Relaxed crystal structures

LaV3SiBi (R-3m), relaxed in r2SCAN:
{"group": "R-3m", "cell": {"a": 4.208, "c": 49.581}, "sites": [["La", "6c", 0, 0, 0.0769], ["V", "3a", 0, 0, 0], ["V", "3b", 0, 0, 0.5], ["V", "6c", 0, 0, 0.147], ["V", "6c", 0, 0, 0.2016], ["Si", "6c", 0, 0, 0.4506], ["Bi", "6c", 0, 0, 0.3638]]}

LaV3SiBi (Amm2), relaxed in r2SCAN:
{"group": "Amm2", "cell": {"a": 4.657, "b": 4.707, "c": 33.877}, "sites": [["Si", "2a", 0, 0, 0], ["V", "4e", 0.5, 0.254, -0.0025], ["V", "2a", 0, 0, 0.5261], ["Si", "2b", 0.5, 0, 0.5652], ["V", "4c", 0.2501, 0, 0.0661], ["V", "2a", 0, 0, 0.5995], ["Si", "2a", 0, 0, 0.1334], ["V", "4e", 0.5, 0.2568, 0.1334], ["V", "2a", 0, 0, 0.6677], ["Bi", "2b", 0.5, 0, 0.7187], ["La", "2a", 0, 0, 0.2281], ["La", "2b", 0.5, 0, 0.8236], ["Bi", "2a", 0, 0, 0.3251], ["La", "2a", 0, 0, 0.4271], ["Bi", "2b", 0.5, 0, 0.9182]]}

LaV3SiBi (Pmm2), relaxed in r2SCAN:
{"group": "Pmm2", "cell": {"a": 4.643, "b": 4.717, "c": 17.097}, "sites": [["Si", "1a", 0, 0, 0], ["V", "2h", 0.5, 0.2491, -0.01], ["V", "1b", 0, 0.5, 0.049], ["Si", "1d", 0.5, 0.5, 0.1241], ["V", "2e", 0.2517, 0, 0.1278], ["V", "1b", 0, 0.5, 0.1932], ["Si", "1a", 0, 0, 0.2604], ["V", "2h", 0.5, 0.2581, 0.2597], ["V", "1b", 0, 0.5, 0.3269], ["Bi", "1d", 0.5, 0.5, 0.4284], ["La", "1a", 0, 0, 0.4453], ["La", "1d", 0.5, 0.5, 0.639], ["Bi", "1a", 0, 0, 0.6367], ["La", "1a", 0, 0, 0.8298], ["Bi", "1d", 0.5, 0.5, 0.8333]]}

LaV3SiBi (P-6m2), relaxed in r2SCAN:
{"group": "P-6m2", "cell": {"a": 5.865, "c": 4.184}, "sites": [["La", "1a", 0, 0, 0], ["Si", "1c", "1/3", "2/3", 0], ["Bi", "1e", "2/3", "1/3", 0], ["V", "3k", 0.4785, 0.5215, 0.5]]}

LaV3SiBi (Amm2), relaxed in r2SCAN:
{"group": "Amm2", "cell": {"a": 4.619, "b": 4.795, "c": 33.383}, "sites": [["V", "2a", 0, 0, -0.008], ["V", "4e", 0.5, 0.2586, 0.0024], ["V", "2a", 0, 0, 0.5288], ["Si", "2b", 0.5, 0, 0.5703], ["V", "4c", 0.2485, 0, 0.0676], ["V", "2a", 0, 0, 0.5999], ["Si", "2a", 0, 0, 0.1352], ["V", "4e", 0.5, 0.2476, 0.1391], ["Si", "2a", 0, 0, 0.6687], ["Bi", "2b", 0.5, 0, 0.724], ["La", "2a", 0, 0, 0.2269], ["La", "2b", 0.5, 0, 0.8238], ["Bi", "2a", 0, 0, 0.3265], ["La", "2a", 0, 0, 0.4259], ["Bi", "2b", 0.5, 0, 0.926]]}

LaV3SiBi (Amm2), relaxed in r2SCAN:
{"group": "Amm2", "cell": {"a": 4.613, "b": 4.658, "c": 35.021}, "sites": [["Si", "2a", 0, 0, 0], ["V", "4c", 0.2563, 0, 0.4978], ["V", "2b", 0.5, 0, 0.026], ["Si", "2b", 0.5, 0, 0.5633], ["V", "4d", 0, 0.2475, 0.0643], ["V", "2b", 0.5, 0, 0.0985], ["Si", "2a", 0, 0, 0.1294], ["V", "4c", 0.2558, 0, 0.6289], ["V", "2b", 0.5, 0, 0.1697], ["La", "2b", 0.5, 0, 0.7356], ["Bi", "2a", 0, 0, 0.2278], ["Bi", "2b", 0.5, 0, 0.8299], ["La", "2a", 0, 0, 0.3278], ["La", "2b", 0.5, 0, 0.9286], ["Bi", "2a", 0, 0, 0.4204]]}

LaV3SiBi (Amm2), relaxed in r2SCAN:
{"group": "Amm2", "cell": {"a": 4.676, "b": 4.696, "c": 147.271}, "sites": [["Si", "2a", 0, 0, 0], ["V", "4e", 0.5, 0.2596, -0.0005], ["Si", "2b", 0.5, 0, 0.5151], ["V", "4c", 0.2488, 0, 0.0151], ["Si", "2a", 0, 0, 0.0309], ["V", "4e", 0.5, 0.2498, 0.0308], ["Si", "2b", 0.5, 0, 0.5467], ["V", "4c", 0.2515, 0, 0.0468], ["Si", "2a", 0, 0, 0.0626], ["V", "4e", 0.5, 0.249, 0.0626], ["Si", "2b", 0.5, 0, 0.5784], ["V", "4c", 0.251, 0, 0.0784], ["Si", "2a", 0, 0, 0.0943], ["V", "4e", 0.5, 0.2498, 0.0943], ["Si", "2b", 0.5, 0, 0.6101], ["V", "4c", 0.2511, 0, 0.1101], ["Si", "2a", 0, 0, 0.126], ["V", "4e", 0.5, 0.2497, 0.126], ["Si", "2b", 0.5, 0, 0.6419], ["V", "4c", 0.2508, 0, 0.1418], ["Si", "2a", 0, 0, 0.1577], ["V", "4e", 0.5, 0.2485, 0.1577], ["Si", "2b", 0.5, 0, 0.6735], ["V", "4c", 0.2505, 0, 0.1736], ["Si", "2a", 0, 0, 0.1891], ["V", "4e", 0.5, 0.2584, 0.1893], ["V", "2a", 0, 0, 0.5059], ["V", "2a", 0, 0, 0.5229], ["V", "2a", 0, 0, 0.5388], ["V", "2a", 0, 0, 0.5547], ["V", "2a", 0, 0, 0.5705], ["V", "2a", 0, 0, 0.5864], ["V", "2a", 0, 0, 0.6022], ["V", "2a", 0, 0, 0.6181], ["V", "2a", 0, 0, 0.6338], ["V", "2a", 0, 0, 0.6498], ["V", "2a", 0, 0, 0.6655], ["V", "2a", 0, 0, 0.6816], ["V", "2a", 0, 0, 0.6972], ["La", "2a", 0, 0, 0.2109], ["Bi", "2b", 0.5, 0, 0.7089], ["Bi", "2a", 0, 0, 0.2332], ["La", "2b", 0.5, 0, 0.7332], ["La", "2a", 0, 0, 0.2559], ["Bi", "2b", 0.5, 0, 0.7555], ["Bi", "2a", 0, 0, 0.2783], ["La", "2b", 0.5, 0, 0.7784], ["La", "2a", 0, 0, 0.301], ["Bi", "2b", 0.5, 0, 0.8009], ["Bi", "2a", 0, 0, 0.3236], ["La", "2b", 0.5, 0, 0.8236], ["La", "2a", 0, 0, 0.3462], ["Bi", "2b", 0.5, 0, 0.8462], ["Bi", "2a", 0, 0, 0.3689], ["La", "2b", 0.5, 0, 0.8689], ["La", "2a", 0, 0, 0.3915], ["Bi", "2b", 0.5, 0, 0.8915], ["Bi", "2a", 0, 0, 0.4142], ["La", "2b", 0.5, 0, 0.9141], ["La", "2a", 0, 0, 0.4369], ["Bi", "2b", 0.5, 0, 0.9367], ["Bi", "2a", 0, 0, 0.4596], ["La", "2b", 0.5, 0, 0.9592], ["La", "2a", 0, 0, 0.483], ["Bi", "2b", 0.5, 0, 0.9814]]}

LaV3SiBi (Pmmn), relaxed in r2SCAN:
{"group": "Pmmn", "origin": 2, "cell": {"a": 4.674, "b": 4.69, "c": 45.506}, "sites": [["La", "2a", 0.25, 0.25, 0.0366], ["La", "2a", 0.25, 0.25, 0.1826], ["La", "2a", 0.25, 0.25, 0.7452], ["La", "2a", 0.25, 0.25, 0.8908], ["V", "2b", 0.25, 0.75, 0.5441], ["V", "2b", 0.25, 0.75, 0.5976], ["V", "2b", 0.25, 0.75, 0.6505], ["V", "2b", 0.25, 0.75, 0.7007], ["V", "4e", 0.25, 0.0084, 0.3248], ["V", "4e", 0.25, 0.5019, 0.4261], ["V", "4f", -0.0006, 0.25, 0.5212], ["V", "4f", 0.5001, 0.25, 0.6242], ["Si", "2a", 0.25, 0.25, 0.3755], ["Si", "2a", 0.25, 0.25, 0.4731], ["Si", "2a", 0.25, 0.25, 0.5725], ["Si", "2a", 0.25, 0.25, 0.6746], ["Bi", "2a", 0.25, 0.25, 0.1103], ["Bi", "2a", 0.25, 0.25, 0.2611], ["Bi", "2a", 0.25, 0.25, 0.8175], ["Bi", "2a", 0.25, 0.25, 0.9635]]}
